Relaxed structures from a DFT study of CCHC(O)CHCC adsorbed on Rh(211)

They can include metastable forms and reference structures, such as a clean host or a free molecule. Learned potentials proposed many of the starting structures, and made any amorphous part.

A slab (C6H2ORh72), relaxed in rev-vdW-DF2 with the first 36 atoms held:
81
Lattice="10.4379 0 0 -2.0876 10.227 0 0 0 25" pbc="T T F"
Rh 9.394 0.852 6
Rh 7.307 2.557 6
Rh 5.219 4.261 6
Rh 3.131 5.966 6
Rh 1.044 7.67 6
Rh -1.044 9.375 6
Rh 3.479 0 6.778
Rh 1.392 1.704 6.778
Rh -0.696 3.409 6.778
Rh 7.654 5.114 6.778
Rh 5.567 6.818 6.778
Rh 3.479 8.523 6.778
Rh 5.915 0.852 7.556
Rh 3.827 2.557 7.556
Rh 1.74 4.261 7.556
Rh -0.348 5.966 7.556
Rh 8.002 7.67 7.556
Rh 5.915 9.375 7.556
Rh 0 0 8.334
Rh 8.35 1.704 8.334
Rh 6.263 3.409 8.334
Rh 4.175 5.114 8.334
Rh 2.088 6.818 8.334
Rh 0 8.523 8.334
Rh 2.436 0.852 9.112
Rh 0.348 2.557 9.112
Rh 8.698 4.261 9.112
Rh 6.611 5.966 9.112
Rh 4.523 7.67 9.112
Rh 2.436 9.375 9.112
Rh 6.959 0 9.89
Rh 4.871 1.704 9.89
Rh 2.783 3.409 9.89
Rh 0.696 5.114 9.89
Rh -1.392 6.818 9.89
Rh 6.959 8.523 9.89
Rh 9.386 0.845 10.634
Rh 3.131 5.966 10.645
Rh -1.045 9.36 10.644
Rh 7.292 2.539 10.652
Rh 5.208 4.248 10.656
Rh 1.038 7.657 10.654
Rh 1.385 1.697 11.408
Rh 9.723 3.382 11.416
Rh 7.633 5.087 11.393
Rh 5.552 6.798 11.399
Rh 3.457 8.506 11.406
Rh 1.363 10.212 11.433
Rh 5.915 0.847 12.199
Rh 3.811 2.532 12.21
Rh 1.743 4.275 12.169
Rh -0.347 5.952 12.167
Rh 8.003 7.657 12.174
Rh 5.897 9.361 12.153
Rh 6.244 3.393 13.032
Rh 4.17 5.117 13.024
Rh 2.097 6.819 13.036
Rh -0.002 8.493 13.012
Rh -2.075 10.221 12.993
Rh 8.345 1.719 13.072
Rh 8.64 4.289 13.692
Rh 6.585 5.937 13.688
Rh 4.517 7.662 13.713
Rh 2.444 9.355 13.709
Rh 0.294 2.568 13.803
Rh 2.438 0.783 13.861
Rh 4.887 1.622 14.446
Rh 8.99 6.777 14.418
Rh 6.932 8.49 14.435
Rh 2.879 3.396 14.487
Rh 0.65 5.173 14.497
Rh 4.926 10.215 14.477
C 9.106 0.358 14.633
C -0.058 0.918 14.937
C 1.073 3.491 15.388
C 1.157 0.518 15.637
H -0.9 9.705 15.991
C 1.84 2.899 16.404
C 1.879 1.418 16.607
H 2.22 3.48 17.249
O 2.499 0.928 17.546

A slab (C6H2ORh72), relaxed in rev-vdW-DF2 with the first 36 atoms held:
81
Lattice="10.4379 0 0 -2.0876 10.227 0 0 0 25" pbc="T T F"
Rh 9.394 0.852 6
Rh 7.307 2.557 6
Rh 5.219 4.261 6
Rh 3.131 5.966 6
Rh 1.044 7.67 6
Rh -1.044 9.375 6
Rh 3.479 0 6.778
Rh 1.392 1.704 6.778
Rh -0.696 3.409 6.778
Rh 7.654 5.114 6.778
Rh 5.567 6.818 6.778
Rh 3.479 8.523 6.778
Rh 5.915 0.852 7.556
Rh 3.827 2.557 7.556
Rh 1.74 4.261 7.556
Rh -0.348 5.966 7.556
Rh 8.002 7.67 7.556
Rh 5.915 9.375 7.556
Rh 0 0 8.334
Rh 8.35 1.704 8.334
Rh 6.263 3.409 8.334
Rh 4.175 5.114 8.334
Rh 2.088 6.818 8.334
Rh 0 8.523 8.334
Rh 2.436 0.852 9.112
Rh 0.348 2.557 9.112
Rh 8.698 4.261 9.112
Rh 6.611 5.966 9.112
Rh 4.523 7.67 9.112
Rh 2.436 9.375 9.112
Rh 6.959 0 9.89
Rh 4.871 1.704 9.89
Rh 2.783 3.409 9.89
Rh 0.696 5.114 9.89
Rh -1.392 6.818 9.89
Rh 6.959 8.523 9.89
Rh 9.391 0.839 10.633
Rh 7.292 2.543 10.634
Rh 5.186 4.258 10.621
Rh 3.123 5.967 10.637
Rh 1.043 7.668 10.638
Rh -1.045 9.35 10.626
Rh 1.376 1.687 11.42
Rh 9.725 3.39 11.43
Rh 7.637 5.092 11.404
Rh 5.551 6.797 11.402
Rh 3.467 8.507 11.403
Rh 1.371 10.206 11.406
Rh 5.907 0.836 12.192
Rh 3.834 2.556 12.19
Rh 1.73 4.26 12.182
Rh -0.336 5.974 12.172
Rh 8.008 7.678 12.18
Rh 5.919 9.37 12.174
Rh 6.211 3.435 12.986
Rh 4.17 5.124 13.028
Rh 2.077 6.811 13.029
Rh -0.009 8.529 13.023
Rh -2.058 10.212 13.01
Rh 8.298 1.722 13.141
Rh 2.502 0.854 13.732
Rh 6.586 6.004 13.705
Rh 4.496 7.625 13.693
Rh 2.404 9.361 13.7
Rh 8.65 4.295 13.837
Rh 0.365 2.504 13.889
Rh 2.766 3.381 14.419
Rh 0.647 5.059 14.412
Rh 9.004 6.795 14.42
C 9.633 1.007 14.524
Rh 4.938 1.695 14.502
C 7.38 2.913 14.51
Rh 6.983 8.531 14.489
Rh 4.777 10.055 14.498
C 8.851 0.174 15.346
C 6.649 2.569 15.697
H 6.17 3.43 16.19
C 7.822 0.318 16.334
C 7.083 1.566 16.732
H 5.668 9.781 17.116
O 6.727 1.701 17.896

A slab (C6H2ORh72), relaxed in rev-vdW-DF2 with the first 36 atoms held:
81
Lattice="10.4379 0 0 -2.0876 10.227 0 0 0 25" pbc="T T F"
Rh 9.394 0.852 6
Rh 7.307 2.557 6
Rh 5.219 4.261 6
Rh 3.131 5.966 6
Rh 1.044 7.67 6
Rh -1.044 9.375 6
Rh 3.479 0 6.778
Rh 1.392 1.704 6.778
Rh -0.696 3.409 6.778
Rh 7.654 5.114 6.778
Rh 5.567 6.818 6.778
Rh 3.479 8.523 6.778
Rh 5.915 0.852 7.556
Rh 3.827 2.557 7.556
Rh 1.74 4.261 7.556
Rh -0.348 5.966 7.556
Rh 8.002 7.67 7.556
Rh 5.915 9.375 7.556
Rh 0 0 8.334
Rh 8.35 1.704 8.334
Rh 6.263 3.409 8.334
Rh 4.175 5.114 8.334
Rh 2.088 6.818 8.334
Rh 0 8.523 8.334
Rh 2.436 0.852 9.112
Rh 0.348 2.557 9.112
Rh 8.698 4.261 9.112
Rh 6.611 5.966 9.112
Rh 4.523 7.67 9.112
Rh 2.436 9.375 9.112
Rh 6.959 0 9.89
Rh 4.871 1.704 9.89
Rh 2.783 3.409 9.89
Rh 0.696 5.114 9.89
Rh -1.392 6.818 9.89
Rh 6.959 8.523 9.89
Rh 9.38 0.832 10.649
Rh 7.3 2.552 10.641
Rh 5.209 4.261 10.646
Rh -1.06 9.367 10.62
Rh 3.119 5.948 10.657
Rh 1.052 7.642 10.662
Rh 1.368 1.67 11.415
Rh 9.72 3.38 11.403
Rh 7.628 5.089 11.398
Rh 5.534 6.788 11.423
Rh 3.456 8.511 11.422
Rh 1.377 10.221 11.394
Rh 5.905 0.85 12.179
Rh 3.825 2.556 12.178
Rh 1.722 4.24 12.158
Rh -0.371 5.936 12.169
Rh 7.989 7.639 12.162
Rh 5.914 9.369 12.188
Rh -0.005 8.518 12.929
Rh 8.343 1.694 13.021
Rh 6.233 3.419 13.028
Rh 4.165 5.144 13.127
Rh 2.088 6.85 13.148
Rh -2.079 10.22 13.06
Rh 0.314 2.535 13.697
Rh 8.624 4.197 13.668
Rh 6.633 5.959 13.72
Rh 4.592 7.729 13.745
Rh 2.405 0.859 13.818
Rh 2.433 9.439 13.803
Rh 6.963 0.011 14.426
Rh 4.861 1.728 14.427
Rh 2.761 3.37 14.462
Rh 0.645 4.946 14.462
Rh 9.009 6.821 14.482
Rh 7.004 8.532 14.464
C -1.309 8.915 14.615
C 2.686 5.42 14.665
C -0.015 9.402 14.927
C 2.708 6.732 15.279
C 1.424 7.395 15.528
C 1.245 8.875 15.504
O 0.383 6.624 15.733
H 3.638 7.203 15.668
H 1.686 9.431 16.344

A slab (C6H2ORh72), relaxed in rev-vdW-DF2 with the first 36 atoms held:
81
Lattice="10.4379 0 0 -2.0876 10.227 0 0 0 25" pbc="T T F"
Rh 9.394 0.852 6
Rh 7.307 2.557 6
Rh 5.219 4.261 6
Rh 3.131 5.966 6
Rh 1.044 7.67 6
Rh -1.044 9.375 6
Rh 3.479 0 6.778
Rh 1.392 1.704 6.778
Rh -0.696 3.409 6.778
Rh 7.654 5.114 6.778
Rh 5.567 6.818 6.778
Rh 3.479 8.523 6.778
Rh 5.915 0.852 7.556
Rh 3.827 2.557 7.556
Rh 1.74 4.261 7.556
Rh -0.348 5.966 7.556
Rh 8.002 7.67 7.556
Rh 5.915 9.375 7.556
Rh 0 0 8.334
Rh 8.35 1.704 8.334
Rh 6.263 3.409 8.334
Rh 4.175 5.114 8.334
Rh 2.088 6.818 8.334
Rh 0 8.523 8.334
Rh 2.436 0.852 9.112
Rh 0.348 2.557 9.112
Rh 8.698 4.261 9.112
Rh 6.611 5.966 9.112
Rh 4.523 7.67 9.112
Rh 2.436 9.375 9.112
Rh 6.959 0 9.89
Rh 4.871 1.704 9.89
Rh 2.783 3.409 9.89
Rh 0.696 5.114 9.89
Rh -1.392 6.818 9.89
Rh 6.959 8.523 9.89
Rh 9.381 0.848 10.627
Rh 7.28 2.556 10.625
Rh 5.21 4.256 10.65
Rh 3.134 5.965 10.636
Rh 1.048 7.649 10.646
Rh -1.037 9.355 10.633
Rh 1.379 1.685 11.413
Rh 9.726 3.39 11.409
Rh 7.636 5.093 11.396
Rh 5.547 6.803 11.405
Rh 3.456 8.508 11.418
Rh 1.387 10.202 11.404
Rh 5.918 0.845 12.205
Rh 3.813 2.535 12.2
Rh 1.737 4.262 12.17
Rh -0.35 5.97 12.205
Rh 8.011 7.668 12.181
Rh 5.895 9.373 12.171
Rh 8.308 1.746 13.032
Rh 6.257 3.402 13.024
Rh 4.179 5.109 13.038
Rh 2.112 6.786 13.019
Rh -0.005 8.474 13.033
Rh 8.334 10.222 12.969
Rh 8.671 4.309 13.715
Rh 6.595 5.937 13.684
Rh 4.507 7.652 13.714
Rh 2.392 0.879 13.82
Rh 0.31 2.56 13.84
Rh 2.483 9.355 13.838
Rh 4.886 1.722 14.439
Rh 2.755 3.401 14.425
Rh 0.677 5.069 14.419
C 9.557 1.11 14.465
Rh 8.997 6.764 14.513
Rh 6.931 8.447 14.453
Rh 7.025 0.015 14.551
C 0.704 9.337 14.685
C 9.02 0.165 15.356
C -0.203 9.841 15.652
C -1.405 9.003 16.004
C 7.629 9.429 16.19
O -1.109 7.779 16.305
H 2.222 0.264 16.473
H 7.115 8.953 17.032

A slab (C6H2ORh72), relaxed in rev-vdW-DF2 with the first 36 atoms held:
81
Lattice="10.4379 0 0 -2.0876 10.227 0 0 0 25" pbc="T T F"
Rh 9.394 0.852 6
Rh 7.307 2.557 6
Rh 5.219 4.261 6
Rh 3.131 5.966 6
Rh 1.044 7.67 6
Rh -1.044 9.375 6
Rh 3.479 0 6.778
Rh 1.392 1.704 6.778
Rh -0.696 3.409 6.778
Rh 7.654 5.114 6.778
Rh 5.567 6.818 6.778
Rh 3.479 8.523 6.778
Rh 5.915 0.852 7.556
Rh 3.827 2.557 7.556
Rh 1.74 4.261 7.556
Rh -0.348 5.966 7.556
Rh 8.002 7.67 7.556
Rh 5.915 9.375 7.556
Rh 0 0 8.334
Rh 8.35 1.704 8.334
Rh 6.263 3.409 8.334
Rh 4.175 5.114 8.334
Rh 2.088 6.818 8.334
Rh 0 8.523 8.334
Rh 2.436 0.852 9.112
Rh 0.348 2.557 9.112
Rh 8.698 4.261 9.112
Rh 6.611 5.966 9.112
Rh 4.523 7.67 9.112
Rh 2.436 9.375 9.112
Rh 6.959 0 9.89
Rh 4.871 1.704 9.89
Rh 2.783 3.409 9.89
Rh 0.696 5.114 9.89
Rh -1.392 6.818 9.89
Rh 6.959 8.523 9.89
Rh 7.303 2.555 10.646
Rh 3.119 5.949 10.646
Rh 1.038 7.663 10.635
Rh -1.059 9.367 10.64
Rh 9.378 0.844 10.65
Rh 5.203 4.242 10.661
Rh 1.377 1.68 11.401
Rh 9.725 3.391 11.398
Rh 7.633 5.092 11.403
Rh 5.545 6.793 11.394
Rh 3.456 8.503 11.425
Rh 1.384 10.204 11.425
Rh 5.923 0.846 12.178
Rh 3.828 2.547 12.204
Rh 1.736 4.261 12.193
Rh -0.359 5.949 12.152
Rh 8 7.667 12.176
Rh 5.904 9.367 12.163
Rh 8.349 1.717 13.03
Rh 6.262 3.4 13.037
Rh 4.163 5.104 13.026
Rh -0.006 8.541 13.02
Rh 8.337 10.219 13.019
Rh 2.097 6.822 13.058
Rh 2.375 0.896 13.71
Rh 0.315 2.558 13.693
Rh 8.689 4.258 13.71
Rh 6.592 5.942 13.69
Rh 4.566 7.624 13.698
Rh 2.414 9.311 13.882
Rh 2.697 3.397 14.438
Rh 9.047 6.801 14.435
Rh 6.943 8.459 14.416
Rh 4.799 1.749 14.499
Rh 0.677 5.144 14.46
Rh 4.963 10.201 14.483
C 0.673 7.271 14.591
C 1.17 8.427 15.273
C 5.348 0.031 15.41
C 4.678 0.605 16.491
C 0.805 8.998 16.46
C 3.399 0.026 17.029
H 0.042 8.509 17.077
H 5.2 1.248 17.208
O 2.85 0.557 17.995
